Relaxed surfaces of Co7NiSi16 (Fm-3m)

Miller indices refer to the conventional cell with roughly a = 10.7 Å. A slab's termination, or an adsorbate's site, needn't be the most stable one. Unless it was free, the lattice is the bulk crystal's, which may come from another functional.

A (111) slab (14 Co, 2 Ni and 32 Si atoms), relaxed in r2SCAN with the first 24 atoms held:
48
Lattice="7.5231 0 0 -3.7616 6.5152 0 0 0 24.7762" pbc="T T F"
Si 1.878 1.085 5.885
Si 5.645 1.085 5.885
Si 0 4.343 5.89
Si 3.762 4.346 5.885
Co 0 0 6.545
Co 3.762 0.001 6.547
Co 1.881 3.257 6.547
Co 5.642 3.257 6.547
Si 0 2.17 7.292
Si 3.762 2.172 7.262
Si -1.882 5.43 7.292
Si 1.882 5.43 7.292
Si 0 0 8.825
Si -1.861 3.269 8.822
Si 1.861 3.269 8.822
Si 0 6.492 8.822
Co 0 2.172 9.598
Ni 3.762 2.172 9.598
Co -1.881 5.429 9.598
Co 1.881 5.429 9.598
Si 1.861 1.074 10.374
Si 5.662 1.074 10.374
Si 0 4.343 10.37
Si 3.762 4.366 10.374
Si 0 2.174 11.915
Si 3.762 2.172 11.938
Si -1.878 5.428 11.915
Si 1.878 5.428 11.915
Co 1.879 1.085 12.658
Co 5.644 1.085 12.658
Co 0 4.343 12.654
Co 3.762 4.345 12.658
Si 0 0 13.418
Si -1.88 3.258 13.439
Si 1.88 3.258 13.439
Si 0 6.514 13.439
Si 1.894 1.093 14.963
Si 5.63 1.093 14.963
Si 0 4.343 14.955
Si 3.762 4.329 14.963
Ni 0 0 15.736
Co 3.762 0.003 15.722
Co 1.884 3.256 15.722
Co 5.639 3.256 15.722
Si 0 2.212 16.395
Si 3.762 2.172 16.379
Si -1.846 5.409 16.395
Si 1.846 5.409 16.395

A (111) slab with F added as an adsorbate (14 Co, 1 F, 2 Ni and 32 Si atoms), relaxed in r2SCAN with the first 24 atoms held:
49
Lattice="7.5231 0 0 -3.7616 6.5152 0 0 0 24.7762" pbc="T T F"
Si 1.878 1.085 5.885
Si 5.645 1.085 5.885
Si 0 4.343 5.89
Si 3.762 4.346 5.885
Co 0 0 6.545
Co 3.762 0.001 6.547
Co 1.881 3.257 6.547
Co 5.642 3.257 6.547
Si 0 2.17 7.292
Si 3.762 2.172 7.262
Si -1.882 5.43 7.292
Si 1.882 5.43 7.292
Si 0 0 8.825
Si -1.861 3.269 8.822
Si 1.861 3.269 8.822
Si 0 6.492 8.822
Co 0 2.172 9.598
Ni 3.762 2.172 9.598
Co -1.881 5.429 9.598
Co 1.881 5.429 9.598
Si 1.861 1.074 10.374
Si 5.662 1.074 10.374
Si 0 4.343 10.37
Si 3.762 4.366 10.374
Si 0 2.178 11.911
Si 3.761 2.166 11.943
Si -1.875 5.43 11.919
Si 1.875 5.43 11.919
Co 3.761 4.343 12.643
Co 1.88 1.082 12.674
Co 5.643 1.082 12.674
Co 0 4.351 12.664
Si 0 0 13.369
Si 3.761 -0.001 13.424
Si -1.873 3.256 13.395
Si 1.873 3.256 13.395
Si 3.761 4.332 14.926
Si 1.887 1.101 14.99
Si 5.636 1.101 14.99
Si 0 4.349 14.973
Co 3.761 0.011 15.716
Co 1.887 3.267 15.664
Co 5.636 3.267 15.664
Ni 3.761 6.508 15.678
Si 3.761 2.199 16.336
Si 0 2.217 16.439
Si -1.864 5.404 16.354
Si 1.864 5.404 16.354
F 0 2.117 18.04

A (111) slab with F added as an adsorbate (14 Co, 1 F, 2 Ni and 32 Si atoms), relaxed in r2SCAN with the first 24 atoms held:
49
Lattice="7.5231 0 0 -3.7616 6.5152 0 0 0 24.7762" pbc="T T F"
Si 0 2.211 5.881
Si 3.762 2.172 5.897
Si -1.846 5.41 5.881
Si 1.846 5.41 5.881
Ni 0 0 6.538
Co 3.762 0.004 6.552
Co 1.884 3.256 6.552
Co 5.639 3.256 6.552
Si 1.894 1.093 7.312
Si 5.629 1.093 7.312
Si 0 4.343 7.315
Si 3.762 4.328 7.312
Si -1.877 3.26 8.841
Si 1.877 3.26 8.841
Si 0 6.511 8.841
Si 0 0 8.864
Co 1.881 1.086 9.607
Co 5.642 1.086 9.607
Co 0 4.343 9.607
Co 3.762 4.343 9.607
Si 0 2.176 10.374
Si 3.762 2.172 10.351
Si -1.877 5.427 10.374
Si 1.877 5.427 10.374
Si 1.857 1.072 11.917
Si 5.665 1.072 11.917
Si -0.001 4.343 11.913
Si 3.761 4.37 11.917
Co -0.001 2.167 12.681
Ni 3.761 2.171 12.654
Co -1.886 5.431 12.681
Co 1.884 5.431 12.681
Si 7.522 0 13.427
Si -1.857 3.271 13.407
Si 1.855 3.271 13.407
Si -0.001 6.486 13.407
Si -0.002 2.178 15.006
Si 3.76 2.171 14.973
Si -1.877 5.425 15.006
Si 1.873 5.425 15.006
Co 3.76 0.007 15.663
Co 1.886 3.252 15.663
Co 5.633 3.252 15.663
Co 3.759 6.514 15.712
Si 1.895 1.094 16.329
Si 5.624 1.094 16.329
Si 3.76 4.324 16.329
Si -0.002 4.342 16.434
F -0.002 4.342 18.04
